Relaxed structures: P4/mmm TiAl(110) on Fm-3m VN(100)

1 cell of TiAl(110) on 2 of VN(100), with [001] along [001]; the film is strained by +3.3% and +0.9% in the plane and −2.0% along its normal. The learned potential PET-MAD placed the film on the substrate, for up to three pairs of terminations. DFT then relaxed up to 6 Å on each side of the interface, with the rest of the substrate held and the rest of the film rigid, and the same atoms of each slab alone.

The interface (6 Al, 12 N, 6 Ti and 12 V atoms), relaxed in r2SCAN+rVV10:
36
Lattice="2.8987 2.8987 0 -2.8987 2.8987 0 0 0 35.84" pbc="T T F"
N -2.894 2.902 6.962
N 0.005 2.902 6.962
V -1.449 1.45 7.21
V 1.45 1.45 7.21
V 0.002 2.895 9.012
V 0.002 5.794 9.012
N -1.445 1.447 9.123
N -1.445 4.346 9.123
N 0 0 11.158
V -1.449 1.449 11.158
V 1.449 1.449 11.158
N 0 2.899 11.158
V 0.081 2.891 13.12
V 2.86 2.9 13.135
N -1.44 1.479 13.227
N -1.435 4.313 13.221
N 0.027 2.902 15.215
N 2.86 2.888 15.218
V -1.471 4.292 15.322
V -1.449 1.495 15.351
V -2.763 2.911 17.157
V -0.077 2.897 17.172
N 1.481 1.513 17.383
N 1.472 4.283 17.409
Al -1.424 4.331 19.359
Ti 1.466 4.324 19.399
Al 0.019 2.876 21.278
Ti 0.017 5.773 21.294
Al -1.429 4.324 23.208
Ti 1.468 4.323 23.222
Al 0.02 2.873 25.146
Ti 0.021 5.773 25.145
Al -1.43 4.322 27.112
Ti 1.469 4.32 27.063
Al 0.015 2.873 29.008
Ti 0.017 5.771 28.992

The strained slab of P4/mmm TiAl(110) alone (6 Al and 6 Ti atoms), relaxed in r2SCAN+rVV10:
12
Lattice="2.8987 2.8987 0 -2.8987 2.8987 0 0 0 23.04" pbc="T T F"
Ti -1.287 1.359 6.709
Al -1.286 4.257 6.693
Ti -2.733 2.805 8.629
Al 0.165 2.806 8.561
Ti -1.283 1.355 10.55
Al -1.283 4.254 10.541
Ti -2.731 2.805 12.477
Al 0.167 2.804 12.479
Ti -1.283 1.353 14.395
Al -1.283 4.253 14.444
Ti -2.735 2.804 16.324
Al 0.162 2.805 16.34
